Relaxed structures from a DFT study of SiH2(NHtBu)2 adsorbed on a free sheet of graphene

They can include metastable forms and reference structures, such as a clean host or a free molecule. Learned potentials proposed many of the starting structures, and made any amorphous part.

A slab (C58H22N2Si), relaxed in r2SCAN+rVV10 with the first atom held:
83
Lattice="12.2736 0 0 -6.1368 10.6293 0 0 0 24" pbc="T T F"
C 0 0 5.001
C 2.455 0 5.014
C 4.909 0 5.015
C 7.364 0 5.003
C 9.819 0 4.993
C 0.001 1.417 4.994
C 2.455 1.417 5.013
C 4.91 1.417 5.013
C 7.364 1.417 4.993
C 9.819 1.417 4.979
C -1.227 2.126 4.977
C 1.227 2.126 5.003
C 3.682 2.126 5.014
C 6.137 2.126 5.002
C 8.591 2.126 4.978
C -1.227 3.544 4.972
C 1.227 3.543 4.998
C 3.682 3.543 5.011
C 6.137 3.543 4.996
C 8.591 3.543 4.972
C -2.455 4.252 4.971
C 0 4.252 4.982
C 2.455 4.252 5.007
C 4.909 4.252 5.005
C 7.364 4.252 4.978
C -2.455 5.669 4.978
C 0 5.669 4.988
C 2.455 5.669 5.008
C 4.909 5.669 5.004
C 7.364 5.669 4.979
C -3.682 6.378 4.98
C -1.227 6.378 4.988
C 1.227 6.377 5.003
C 3.682 6.378 5.01
C 6.137 6.377 4.995
C -3.682 7.795 4.994
C -1.227 7.795 5.001
C 1.227 7.795 5.009
C 3.682 7.795 5.01
C 6.137 7.795 5.003
C -4.909 8.503 5.003
C -2.455 8.503 5.004
C 0 8.503 5.009
C 2.454 8.503 5.01
C 4.909 8.503 5.007
C -4.909 9.921 5.009
C -2.455 9.92 5.014
C 0 9.921 5.012
C 2.454 9.921 5.003
C 4.909 9.92 4.999
H 10.48 2.655 7.431
H 8.685 0.907 7.581
H 8.503 4.806 7.569
H -0.835 4.944 7.718
H -2.431 6.992 7.736
H 11.139 0.295 7.753
H 7.05 5.716 8.001
H -3.912 7.862 8.17
N 10.414 2.797 8.43
C 7.899 5.16 8.407
C -3.071 7.288 8.57
C 8.672 1.094 8.657
C 11.089 0.48 8.83
H 7.917 1.855 8.861
H 7.526 4.285 8.942
Si -1.294 4.311 8.986
C 10.049 1.564 9.136
H 8.378 0.166 9.156
H -0.196 0.797 9.166
H -2.49 7.941 9.226
C 8.718 6.05 9.338
H 4.699 10.167 9.323
H -0.16 4.217 9.946
N -2.417 5.278 9.86
H 6.991 7.061 10.175
C 7.853 6.485 10.518
C 10.005 1.83 10.637
H -2.036 5.696 10.699
H 9.281 2.613 10.871
H 10.983 2.145 11.008
H 7.495 5.614 11.069
H 9.721 0.921 11.168
H -3.848 7.116 11.204

A slab (C58H22N2Si), relaxed in r2SCAN+rVV10 with the first atom held:
83
Lattice="12.2736 0 0 -6.1368 10.6293 0 0 0 24" pbc="T T F"
C 0 0 5.001
C 2.455 0 4.991
C 4.909 0 4.989
C 7.364 0 4.997
C 9.818 0 5.003
C 0 1.417 5.003
C 2.455 1.417 4.998
C 4.909 1.417 4.994
C 7.364 1.417 4.999
C 9.819 1.417 5.004
C -1.228 2.126 5.002
C 1.227 2.126 5
C 3.682 2.126 4.995
C 6.136 2.126 4.994
C 8.591 2.126 5
C -1.227 3.543 4.991
C 1.227 3.543 4.993
C 3.682 3.543 4.99
C 6.137 3.543 4.984
C 8.591 3.543 4.991
C -2.455 4.251 4.987
C 0 4.252 4.984
C 2.454 4.252 4.99
C 4.909 4.252 4.98
C 7.364 4.252 4.979
C -2.455 5.669 4.974
C 0 5.669 4.976
C 2.454 5.669 4.985
C 4.909 5.669 4.972
C 7.364 5.669 4.968
C -3.683 6.378 4.969
C -1.228 6.378 4.971
C 1.227 6.378 4.981
C 3.681 6.378 4.979
C 6.136 6.377 4.966
C -3.682 7.795 4.968
C -1.228 7.795 4.969
C 1.227 7.795 4.983
C 3.681 7.795 4.985
C 6.137 7.795 4.971
C -4.909 8.504 4.974
C -2.455 8.504 4.971
C -0.001 8.504 4.978
C 2.454 8.504 4.991
C 4.909 8.504 4.985
C -4.909 9.921 4.989
C -2.455 9.92 4.982
C -0.001 9.921 4.988
C 2.454 9.921 4.998
C 4.909 9.921 4.999
H 6.109 5.065 7.466
H -0.756 4.938 7.58
H -0.245 7.413 7.595
H 6.542 7.874 7.579
H -2.782 6.02 7.726
H 4.424 6.926 7.778
H -3.446 9.024 7.75
N 6.961 7.489 8.412
C 6.335 5.094 8.533
N -2.648 6.551 8.579
H 7.378 4.804 8.673
C -0.822 4.962 8.671
C -0.321 7.411 8.684
Si -3.687 7.917 8.724
C 4.646 6.91 8.85
H -1.511 4.178 8.994
H 5.698 4.362 9.036
H -0.659 8.401 9.002
H 0.169 4.739 9.072
C -1.305 6.33 9.148
C 6.101 6.505 9.088
H 0.677 7.245 9.099
H 3.963 6.201 9.321
H 4.452 7.906 9.256
H -3.449 8.463 10.086
C 6.405 6.516 10.585
C -1.388 6.328 10.675
H 7.444 6.234 10.772
H -2.083 5.558 11.014
H 6.235 7.508 11.007
H 5.767 5.799 11.105
H -0.405 6.125 11.106
H -1.73 7.29 11.056

A slab (C58H22N2Si), relaxed in r2SCAN+rVV10 with the first atom held:
83
Lattice="12.2736 0 0 -6.1368 10.6293 0 0 0 24" pbc="T T F"
C 0 0 5.001
C 2.454 0 5.014
C 4.909 0.001 5.015
C 7.364 0.001 5
C 9.818 0.001 4.995
C 0 1.417 4.994
C 2.455 1.417 5.013
C 4.91 1.418 5.014
C 7.364 1.418 4.993
C 9.818 1.418 4.984
C -1.228 2.126 4.988
C 1.227 2.126 5.005
C 3.682 2.126 5.017
C 6.137 2.126 5.006
C 8.591 2.127 4.986
C -1.227 3.544 5.001
C 1.227 3.544 5.009
C 3.682 3.543 5.016
C 6.137 3.544 5.011
C 8.591 3.543 5
C -2.455 4.253 5.007
C 0 4.253 5.01
C 2.455 4.252 5.013
C 4.909 4.252 5.015
C 7.364 4.252 5.01
C -2.455 5.67 5.019
C 0 5.67 5.016
C 2.455 5.67 5.009
C 4.909 5.67 5.015
C 7.364 5.669 5.019
C -3.682 6.378 5.022
C -1.227 6.378 5.02
C 1.227 6.378 5.011
C 3.682 6.378 5.007
C 6.137 6.378 5.02
C -3.682 7.795 5.024
C -1.227 7.796 5.02
C 1.227 7.796 5.006
C 3.682 7.796 5.004
C 6.137 7.795 5.019
C -4.91 8.504 5.02
C -2.455 8.504 5.022
C 0 8.504 5.011
C 2.454 8.505 5.002
C 4.909 8.504 5.012
C -4.91 9.921 5.01
C -2.455 9.921 5.019
C 0 9.921 5.009
C 2.454 9.922 4.999
C 4.909 9.922 5.004
H 0.972 0.512 7.532
H 10.854 1.931 7.535
H 2.879 7.063 7.566
H 8.419 1.117 7.685
H 1.005 8.744 7.693
H 3.941 9.152 7.815
H 0.638 2.982 7.905
N 10.806 1.413 8.4
C 0.74 0.315 8.58
N 3.45 9.483 8.636
H 6.4 9.964 8.649
Si 9.357 0.561 8.703
C 2.987 7.097 8.653
C 1.093 8.718 8.782
H 4.033 6.905 8.905
C 0.463 2.769 8.965
H 1.681 0.285 9.136
C -0.194 1.399 9.131
H 2.378 6.297 9.077
H 0.426 7.94 9.163
C 2.547 8.455 9.193
H 0.746 9.678 9.173
H -0.179 3.554 9.371
H 1.428 2.804 9.476
H 8.77 0.828 10.041
C -0.47 1.128 10.608
H 11.326 0.153 10.741
C 2.663 8.454 10.719
H 11.149 1.893 11.027
H 3.69 8.236 11.017
H 2.385 9.424 11.133
H 0.465 1.121 11.171
H 2.005 7.698 11.153

A slab (C58H22N2Si), relaxed in r2SCAN+rVV10 with the first atom held:
83
Lattice="12.2736 0 0 -6.1368 10.6293 0 0 0 24" pbc="T T F"
C 0 0 5.001
C 2.455 0 5.013
C 4.909 0 5.036
C 7.364 0 5.041
C 9.819 0 5.023
C 0 1.417 4.996
C 2.456 1.417 5.013
C 4.91 1.418 5.039
C 7.364 1.418 5.042
C 9.819 1.418 5.019
C -1.228 2.127 5.005
C 1.228 2.127 5
C 3.682 2.126 5.029
C 6.137 2.126 5.043
C 8.592 2.126 5.032
C -1.227 3.544 5.006
C 1.228 3.544 5.005
C 3.682 3.544 5.032
C 6.137 3.543 5.043
C 8.592 3.544 5.029
C -2.455 4.253 5.014
C 0 4.253 5.004
C 2.455 4.253 5.02
C 4.909 4.252 5.041
C 7.364 4.252 5.037
C -2.454 5.67 5.009
C 0 5.67 5.009
C 2.455 5.669 5.027
C 4.909 5.669 5.04
C 7.364 5.669 5.033
C -3.682 6.378 5.022
C -1.227 6.378 5.007
C 1.227 6.378 5.022
C 3.682 6.378 5.036
C 6.137 6.378 5.037
C -3.682 7.795 5.023
C -1.227 7.795 5.02
C 1.227 7.795 5.032
C 3.682 7.795 5.035
C 6.137 7.795 5.029
C -4.909 8.504 5.021
C -2.455 8.504 5.024
C 0 8.504 5.032
C 2.455 8.504 5.036
C 4.909 8.504 5.028
C -4.909 9.921 5.009
C -2.454 9.921 5.027
C 0 9.921 5.04
C 2.455 9.921 5.036
C 4.909 9.921 5.015
H 0.412 2.677 7.454
H 11.225 0.69 7.576
H 1.475 0.42 7.688
H -1.401 5.082 7.721
H 1.31 5.003 7.799
H -0.811 6.73 8.002
H -2.545 6.37 8.106
C -1.545 5.986 8.319
N 0.394 2.777 8.461
C 11.215 0.823 8.66
C 1.427 0.571 8.77
H 10.357 1.447 8.917
H 2.366 1.028 9.09
C 0.243 1.477 9.129
Si 0.992 4.274 9.054
H 4.945 10.469 9.118
H -4.8 10.219 9.244
H 9.985 3.716 9.627
C -1.402 5.681 9.807
H 2.212 4.134 9.895
H 8.817 4.986 10.037
N -0.039 5.197 10.066
C -2.439 4.626 10.209
H -0.913 7.729 10.318
H -2.638 7.34 10.464
C 0.196 1.682 10.641
C -1.627 6.958 10.615
H -0.637 2.33 10.919
H 1.122 2.129 11.008
H 0.192 5.207 11.049
H 0.068 0.721 11.141
H -2.341 4.376 11.269
H -1.498 6.765 11.684
